Relaxed structures: P-3m1 MgCl2(0001) on Pnma SnSe(100)

12 cells of MgCl2(0001) on 7 of SnSe(100), with [5-4-10] along [02-1]; the film is strained by +0.5% and −2.9% in the plane and +1.6% along its normal. The learned potential PET-MAD placed the film on the substrate, for up to three pairs of terminations. DFT then relaxed up to 6 Å on each side of the interface, with the rest of the substrate held and the rest of the film rigid, and the same atoms of each slab alone.

The interface (96 Cl, 48 Mg, 56 Se and 56 Sn atoms), relaxed in r2SCAN+rVV10:
256
Lattice="-8.2244 4.6081 0 -4.1122 -13.8242 0 0 0 57.6" pbc="T T F"
Sn -9.268 -9.698 6.785
Sn -5.156 -9.698 6.785
Sn -9.268 -5.09 6.785
Sn -5.156 -5.09 6.785
Sn -9.268 -0.482 6.785
Sn -5.156 -0.482 6.785
Sn -1.044 -0.482 6.785
Se -7.212 -11.554 7.09
Se -11.324 -6.946 7.09
Se -7.212 -6.946 7.09
Se -3.1 -6.946 7.09
Se -7.212 -2.338 7.09
Se -3.1 -2.338 7.09
Se -7.212 2.27 7.09
Se -9.27 -9.249 9.487
Se -5.158 -9.249 9.487
Se -9.27 -4.641 9.487
Se -5.158 -4.641 9.487
Se -9.27 -0.032 9.487
Se -5.158 -0.032 9.487
Se -1.046 -0.032 9.487
Sn -7.215 -12.014 9.79
Sn -11.327 -7.406 9.79
Sn -7.215 -7.406 9.79
Sn -3.103 -7.406 9.79
Sn -7.215 -2.798 9.79
Sn -3.103 -2.798 9.79
Sn -7.215 1.81 9.79
Sn -5.14 -10.955 12.549
Sn -9.252 -6.347 12.549
Sn -5.14 -6.347 12.549
Sn -9.252 -1.739 12.549
Sn -5.14 -1.739 12.549
Sn -1.028 -1.739 12.549
Sn -5.14 2.869 12.549
Se -11.309 -9.128 12.885
Se -7.196 -9.128 12.885
Se -3.084 -9.128 12.885
Se -7.196 -4.519 12.885
Se -3.084 -4.519 12.885
Se -7.196 0.089 12.885
Se -3.084 0.089 12.885
Se -5.14 -11.432 15.274
Se -9.252 -6.824 15.274
Se -5.14 -6.824 15.274
Se -9.252 -2.216 15.274
Se -5.14 -2.216 15.274
Se -1.028 -2.216 15.274
Se -5.14 2.393 15.274
Sn -11.309 -8.651 15.61
Sn -7.196 -8.651 15.61
Sn -3.084 -8.651 15.61
Sn -7.196 -4.043 15.61
Sn -3.084 -4.043 15.61
Sn -7.196 0.565 15.61
Sn -3.084 0.565 15.61
Sn -9.252 -9.781 18.292
Sn -5.14 -9.781 18.292
Sn -9.252 -5.173 18.292
Sn -5.14 -5.173 18.292
Sn -9.252 -0.565 18.292
Sn -5.14 -0.565 18.292
Sn -1.028 -0.565 18.292
Se -7.196 -11.609 18.628
Se -11.309 -7.001 18.628
Se -7.196 -7.001 18.628
Se -3.084 -7.001 18.628
Se -7.196 -2.393 18.628
Se -3.084 -2.393 18.628
Se -7.196 2.216 18.628
Se -9.252 -9.305 21.017
Se -5.14 -9.305 21.017
Se -9.252 -4.697 21.017
Se -5.14 -4.697 21.017
Se -9.252 -0.089 21.017
Se -5.14 -0.089 21.017
Se -1.028 -0.089 21.017
Sn -7.196 -12.085 21.353
Sn -11.309 -7.477 21.353
Sn -7.196 -7.477 21.353
Sn -3.084 -7.477 21.353
Sn -7.196 -2.869 21.353
Sn -3.084 -2.869 21.353
Sn -7.196 1.739 21.353
Sn -5.12 -11.017 24.092
Sn -9.236 -6.417 24.094
Sn -5.123 -6.416 24.083
Sn -9.231 -1.8 24.085
Sn -5.121 -1.805 24.096
Sn -1.012 -1.811 24.089
Sn -5.121 2.806 24.078
Se -11.293 -9.172 24.358
Se -7.177 -9.166 24.364
Se -3.063 -9.167 24.368
Se -7.18 -4.564 24.359
Se -3.068 -4.562 24.362
Se -7.175 0.05 24.368
Se -3.064 0.045 24.363
Se -5.113 -11.467 26.802
Se -9.236 -6.869 26.803
Se -5.12 -6.858 26.794
Se -5.119 -2.258 26.805
Se -1.01 -2.258 26.799
Se -9.223 -2.245 26.796
Se -5.113 2.362 26.787
Sn -11.294 -8.743 27.04
Sn -7.176 -8.731 27.046
Sn -3.053 -8.712 27.047
Sn -7.175 -4.125 27.039
Sn -3.068 -4.134 27.043
Sn -7.167 0.498 27.048
Sn -3.056 0.495 27.042
Cl -7.619 -10.786 30.388
Cl -4.201 -10.016 30.399
Cl -10.011 -8.087 30.405
Cl -6.595 -7.314 30.394
Cl -3.164 -6.556 30.379
Cl -8.996 -4.633 30.39
Cl -5.554 -3.863 30.396
Cl -2.136 -3.09 30.403
Cl -7.964 -1.187 30.395
Cl -4.546 -0.411 30.396
Cl -1.105 0.36 30.39
Cl -6.936 2.284 30.385
Mg -3.739 -12.05 31.788
Mg -9.56 -10.135 31.782
Mg -6.14 -9.366 31.779
Mg -2.714 -8.594 31.777
Mg -8.534 -6.669 31.786
Mg -5.103 -5.907 31.774
Mg -1.682 -5.144 31.776
Mg -7.509 -3.219 31.782
Mg -4.081 -2.447 31.791
Mg -0.649 -1.678 31.78
Mg -6.485 0.237 31.779
Mg -3.055 1.005 31.778
Cl -5.686 -11.407 33.17
Cl -11.505 -9.485 33.168
Cl -8.078 -8.717 33.167
Cl -4.656 -7.946 33.163
Cl -10.479 -6.025 33.169
Cl -7.049 -5.257 33.166
Cl -3.623 -4.496 33.166
Cl -9.456 -2.574 33.166
Cl -6.027 -1.804 33.171
Cl -2.595 -1.031 33.168
Cl -8.424 0.885 33.164
Cl -5 1.652 33.166
Cl -7.63 -10.725 36.269
Cl -4.203 -9.957 36.269
Cl -10.028 -8.037 36.269
Cl -6.601 -7.269 36.269
Cl -3.175 -6.501 36.269
Cl -9 -4.581 36.269
Cl -5.573 -3.813 36.269
Cl -2.146 -3.045 36.269
Cl -7.972 -1.125 36.269
Cl -4.545 -0.357 36.269
Cl -1.119 0.411 36.269
Cl -6.944 2.331 36.269
Mg -3.748 -11.997 37.655
Mg -9.573 -10.077 37.655
Mg -6.146 -9.309 37.655
Mg -2.72 -8.541 37.655
Mg -8.545 -6.621 37.655
Mg -5.118 -5.853 37.655
Mg -1.692 -5.085 37.655
Mg -7.517 -3.165 37.655
Mg -4.09 -2.397 37.655
Mg -0.664 -1.629 37.655
Mg -6.489 0.291 37.655
Mg -3.062 1.059 37.655
Cl -5.691 -11.348 39.039
Cl -11.517 -9.428 39.039
Cl -8.09 -8.66 39.039
Cl -4.663 -7.892 39.039
Cl -10.489 -5.972 39.039
Cl -7.062 -5.204 39.039
Cl -3.635 -4.436 39.039
Cl -9.46 -2.516 39.039
Cl -6.034 -1.748 39.039
Cl -2.607 -0.98 39.039
Cl -8.432 0.94 39.039
Cl -5.006 1.708 39.039
Cl -7.63 -10.725 42.205
Cl -4.203 -9.957 42.205
Cl -10.028 -8.037 42.205
Cl -6.601 -7.269 42.205
Cl -3.175 -6.501 42.205
Cl -9 -4.581 42.205
Cl -5.573 -3.813 42.205
Cl -2.146 -3.045 42.205
Cl -7.972 -1.125 42.205
Cl -4.545 -0.357 42.205
Cl -1.119 0.411 42.205
Cl -6.944 2.331 42.205
Mg -3.748 -11.997 43.592
Mg -9.573 -10.077 43.592
Mg -6.146 -9.309 43.592
Mg -2.72 -8.541 43.592
Mg -8.545 -6.621 43.592
Mg -5.118 -5.853 43.592
Mg -1.692 -5.085 43.592
Mg -7.517 -3.165 43.592
Mg -4.09 -2.397 43.592
Mg -0.664 -1.629 43.592
Mg -6.489 0.291 43.592
Mg -3.062 1.059 43.592
Cl -5.691 -11.348 44.976
Cl -11.517 -9.428 44.976
Cl -8.09 -8.66 44.976
Cl -4.663 -7.892 44.976
Cl -10.489 -5.972 44.976
Cl -7.062 -5.204 44.976
Cl -3.635 -4.436 44.976
Cl -9.46 -2.516 44.976
Cl -6.034 -1.748 44.976
Cl -2.607 -0.98 44.976
Cl -8.432 0.94 44.976
Cl -5.006 1.708 44.976
Cl -7.629 -10.695 48.059
Cl -4.202 -9.927 48.059
Cl -10.028 -8.007 48.059
Cl -6.601 -7.239 48.059
Cl -3.174 -6.471 48.059
Cl -9 -4.551 48.059
Cl -5.573 -3.783 48.059
Cl -2.146 -3.015 48.059
Cl -7.972 -1.095 48.059
Cl -4.545 -0.327 48.059
Cl -1.118 0.441 48.059
Cl -6.944 2.361 48.059
Mg -3.746 -11.968 49.441
Mg -9.572 -10.048 49.441
Mg -6.145 -9.28 49.441
Mg -2.718 -8.512 49.441
Mg -8.544 -6.592 49.441
Mg -5.117 -5.824 49.441
Mg -1.69 -5.056 49.441
Mg -7.516 -3.136 49.441
Mg -4.089 -2.368 49.441
Mg -0.662 -1.6 49.441
Mg -6.488 0.32 49.441
Mg -3.061 1.088 49.441
Cl -5.691 -11.322 50.836
Cl -11.517 -9.402 50.836
Cl -8.09 -8.634 50.836
Cl -4.663 -7.866 50.836
Cl -10.489 -5.946 50.836
Cl -7.062 -5.178 50.836
Cl -3.635 -4.41 50.836
Cl -9.461 -2.49 50.836
Cl -6.034 -1.722 50.836
Cl -2.607 -0.954 50.836
Cl -8.433 0.966 50.836
Cl -5.006 1.734 50.836

The strained slab of P-3m1 MgCl2(0001) alone (96 Cl and 48 Mg atoms), relaxed in r2SCAN+rVV10:
144
Lattice="-8.2244 4.6081 0 -4.1122 -13.8242 0 0 0 33.6" pbc="T T F"
Cl -7.592 -10.774 6.587
Cl -4.169 -10.006 6.586
Cl -9.993 -8.085 6.587
Cl -6.565 -7.319 6.586
Cl -3.142 -6.551 6.588
Cl -8.966 -4.629 6.587
Cl -5.542 -3.86 6.587
Cl -2.114 -3.094 6.587
Cl -7.939 -1.174 6.588
Cl -4.51 -0.406 6.587
Cl -1.083 0.364 6.587
Cl -6.91 2.285 6.587
Mg -3.713 -12.044 7.977
Mg -9.537 -10.124 7.977
Mg -6.111 -9.357 7.978
Mg -2.687 -8.59 7.978
Mg -8.51 -6.668 7.977
Mg -5.085 -5.899 7.978
Mg -1.659 -5.133 7.978
Mg -7.484 -3.212 7.978
Mg -4.057 -2.445 7.979
Mg -0.63 -1.676 7.977
Mg -6.455 0.245 7.977
Mg -3.028 1.012 7.978
Cl -5.655 -11.399 9.359
Cl -11.481 -9.478 9.357
Cl -8.053 -8.71 9.359
Cl -4.628 -7.942 9.359
Cl -10.452 -6.022 9.359
Cl -7.028 -5.253 9.36
Cl -3.601 -4.488 9.361
Cl -9.427 -2.568 9.36
Cl -6.001 -1.797 9.358
Cl -2.573 -1.03 9.359
Cl -8.397 0.889 9.359
Cl -4.97 1.657 9.36
Cl -7.604 -10.714 12.447
Cl -4.177 -9.946 12.447
Cl -10.003 -8.026 12.447
Cl -6.576 -7.258 12.447
Cl -3.149 -6.49 12.447
Cl -8.975 -4.569 12.447
Cl -5.548 -3.801 12.447
Cl -2.121 -3.033 12.447
Cl -7.947 -1.113 12.447
Cl -4.52 -0.345 12.447
Cl -1.093 0.422 12.447
Cl -6.919 2.343 12.447
Mg -3.723 -11.986 13.834
Mg -9.548 -10.065 13.834
Mg -6.121 -9.297 13.834
Mg -2.695 -8.529 13.834
Mg -8.52 -6.609 13.834
Mg -5.093 -5.841 13.834
Mg -1.666 -5.073 13.834
Mg -7.492 -3.153 13.834
Mg -4.065 -2.385 13.834
Mg -0.638 -1.617 13.834
Mg -6.464 0.303 13.834
Mg -3.037 1.071 13.834
Cl -5.666 -11.337 15.217
Cl -11.491 -9.417 15.217
Cl -8.065 -8.649 15.217
Cl -4.638 -7.881 15.217
Cl -10.463 -5.96 15.217
Cl -7.036 -5.192 15.217
Cl -3.61 -4.424 15.217
Cl -9.435 -2.504 15.217
Cl -6.008 -1.736 15.217
Cl -2.582 -0.968 15.217
Cl -8.407 0.952 15.217
Cl -4.98 1.72 15.217
Cl -7.604 -10.714 18.384
Cl -4.177 -9.946 18.384
Cl -10.003 -8.026 18.384
Cl -6.576 -7.258 18.384
Cl -3.149 -6.49 18.384
Cl -8.975 -4.569 18.384
Cl -5.548 -3.801 18.384
Cl -2.121 -3.033 18.384
Cl -7.947 -1.113 18.384
Cl -4.52 -0.345 18.384
Cl -1.093 0.422 18.384
Cl -6.919 2.343 18.384
Mg -3.723 -11.986 19.77
Mg -9.548 -10.065 19.77
Mg -6.121 -9.297 19.77
Mg -2.695 -8.529 19.77
Mg -8.52 -6.609 19.77
Mg -5.093 -5.841 19.77
Mg -1.666 -5.073 19.77
Mg -7.492 -3.153 19.77
Mg -4.065 -2.385 19.77
Mg -0.638 -1.617 19.77
Mg -6.464 0.303 19.77
Mg -3.037 1.071 19.77
Cl -5.666 -11.337 21.154
Cl -11.491 -9.417 21.154
Cl -8.065 -8.649 21.154
Cl -4.638 -7.881 21.154
Cl -10.463 -5.96 21.154
Cl -7.036 -5.192 21.154
Cl -3.61 -4.424 21.154
Cl -9.435 -2.504 21.154
Cl -6.008 -1.736 21.154
Cl -2.582 -0.968 21.154
Cl -8.407 0.952 21.154
Cl -4.98 1.72 21.154
Cl -7.604 -10.684 24.237
Cl -4.177 -9.916 24.237
Cl -10.003 -7.996 24.237
Cl -6.576 -7.228 24.237
Cl -3.149 -6.46 24.237
Cl -8.975 -4.54 24.237
Cl -5.548 -3.772 24.237
Cl -2.121 -3.004 24.237
Cl -7.947 -1.084 24.237
Cl -4.52 -0.316 24.237
Cl -1.093 0.452 24.237
Cl -6.919 2.372 24.237
Mg -3.721 -11.957 25.62
Mg -9.547 -10.037 25.62
Mg -6.12 -9.269 25.62
Mg -2.693 -8.501 25.62
Mg -8.519 -6.581 25.62
Mg -5.092 -5.813 25.62
Mg -1.665 -5.045 25.62
Mg -7.49 -3.125 25.62
Mg -4.064 -2.357 25.62
Mg -0.637 -1.589 25.62
Mg -6.462 0.331 25.62
Mg -3.036 1.099 25.62
Cl -5.666 -11.311 27.014
Cl -11.492 -9.391 27.014
Cl -8.065 -8.623 27.014
Cl -4.638 -7.855 27.014
Cl -10.464 -5.935 27.014
Cl -7.037 -5.167 27.014
Cl -3.61 -4.399 27.014
Cl -9.436 -2.479 27.014
Cl -6.009 -1.711 27.014
Cl -2.582 -0.943 27.014
Cl -8.408 0.977 27.014
Cl -4.981 1.745 27.014
